Relaxed structures: Au(001) on MgTiO3(10−14) (ilmenite structure)

The metal film is strained to fit the substrate, and the learned potential PET-MAD placed it. DFT then relaxed the substrate's upper half and the film's two nearest planes, with the rest of the film rigid.

The substrate's slab alone (16 Mg, 48 O and 16 Ti atoms), relaxed in r2SCAN+rVV10:
80
Lattice="-3.3125 8.3449 0 -8.9783 0 0 0 0 29.7131" pbc="T T F"
O -9.912 2.451 5.5
O -7.079 6.624 5.5
O -7.519 4.124 6.15
O -4.687 8.296 6.15
O -3.63 3.217 6.184
O -9.776 7.39 6.184
Ti -2.428 1.843 6.478
Ti -8.574 6.015 6.478
Mg -5.585 3.898 6.618
Mg -11.731 8.07 6.618
Ti -8.815 3.041 6.797
Ti -5.982 7.214 6.797
O -3.748 0.54 7.119
Mg -5.741 0.718 7.057
O -9.894 4.713 7.119
Mg -2.908 4.89 7.057
O -7.707 1.461 7.176
O -4.874 5.633 7.176
O -1.518 2.239 8
O -7.664 6.412 8
O -5.585 2.595 8.139
O -2.752 6.767 8.139
O -6.142 0.107 8.94
O -8.263 3.429 8.873
O -3.309 4.28 8.94
O -5.43 7.602 8.873
Ti -7.271 1.909 9.178
Mg -10.276 3.95 9.203
Ti -4.438 6.082 9.178
Mg -7.443 8.123 9.203
Mg -1.51 1.04 9.638
Ti -4.569 3.1 9.631
Mg -7.656 5.212 9.638
Ti -10.715 7.272 9.631
O -8.501 0.7 9.895
O -3.553 1.576 9.95
O -5.668 4.873 9.895
O -9.699 5.748 9.95
O -6.227 2.367 10.678
O -3.394 6.539 10.678
O -1.357 2.782 10.857
O -7.502 6.955 10.857
O -1.916 0.275 11.637
O -4.03 3.571 11.582
O -8.061 4.447 11.637
O -10.176 7.743 11.582
Ti -3.014 2.047 11.901
Mg -6.073 4.107 11.894
Ti -9.159 6.219 11.901
Mg -12.219 8.279 11.894
Mg -6.286 1.196 12.328
Mg -3.453 5.368 12.328
Ti -9.29 3.238 12.355
Ti -6.457 7.411 12.355
O -4.274 0.867 12.592
O -10.42 5.039 12.592
O -8.3 1.716 12.659
O -5.467 5.889 12.659
O -2 2.551 13.394
O -8.146 6.723 13.394
O -6.065 2.906 13.531
O -3.232 7.079 13.531
O -6.67 0.432 14.411
O -8.855 3.684 14.353
O -3.837 4.604 14.411
O -6.022 7.857 14.353
Mg -4.677 0.254 14.474
Mg -1.844 4.427 14.474
Ti -7.749 2.103 14.734
Ti -4.916 6.275 14.734
Mg -2.001 1.247 14.913
Mg -8.146 5.42 14.913
Ti -5.157 3.301 15.053
Ti -11.303 7.474 15.053
O -3.956 1.926 15.347
O -10.101 6.099 15.347
O -9.045 1.021 15.382
O -6.212 5.194 15.382
O -6.651 2.693 16.03
O -3.818 6.865 16.03

The strained film alone (36 Au atoms), relaxed in r2SCAN+rVV10:
36
Lattice="-3.3125 8.3449 0 -8.9783 0 0 0 0 29.7131" pbc="T T F"
Au -1.418 0.153 17.997
Au -7.772 1.08 17.997
Au -5.147 2.007 17.997
Au -2.522 2.934 17.997
Au -8.876 3.862 17.997
Au -6.251 4.789 17.997
Au -3.626 5.716 17.997
Au -9.98 6.643 17.997
Au -7.355 7.57 17.997
Au -5.906 0.154 20.047
Au -3.281 1.081 20.047
Au -9.635 2.008 20.047
Au -7.01 2.936 20.047
Au -4.385 3.863 20.047
Au -10.739 4.79 20.047
Au -8.114 5.717 20.047
Au -5.49 6.644 20.047
Au -11.843 7.572 20.047
Au -1.413 0.158 22.116
Au -7.767 1.085 22.116
Au -5.142 2.012 22.116
Au -2.518 2.939 22.116
Au -8.871 3.866 22.116
Au -6.246 4.794 22.116
Au -3.622 5.721 22.116
Au -9.975 6.648 22.116
Au -7.351 7.575 22.116
Au -5.903 0.157 24.166
Au -3.278 1.085 24.166
Au -9.631 2.012 24.166
Au -7.007 2.939 24.166
Au -4.382 3.866 24.166
Au -10.736 4.794 24.166
Au -8.111 5.721 24.166
Au -5.486 6.648 24.166
Au -11.84 7.575 24.166
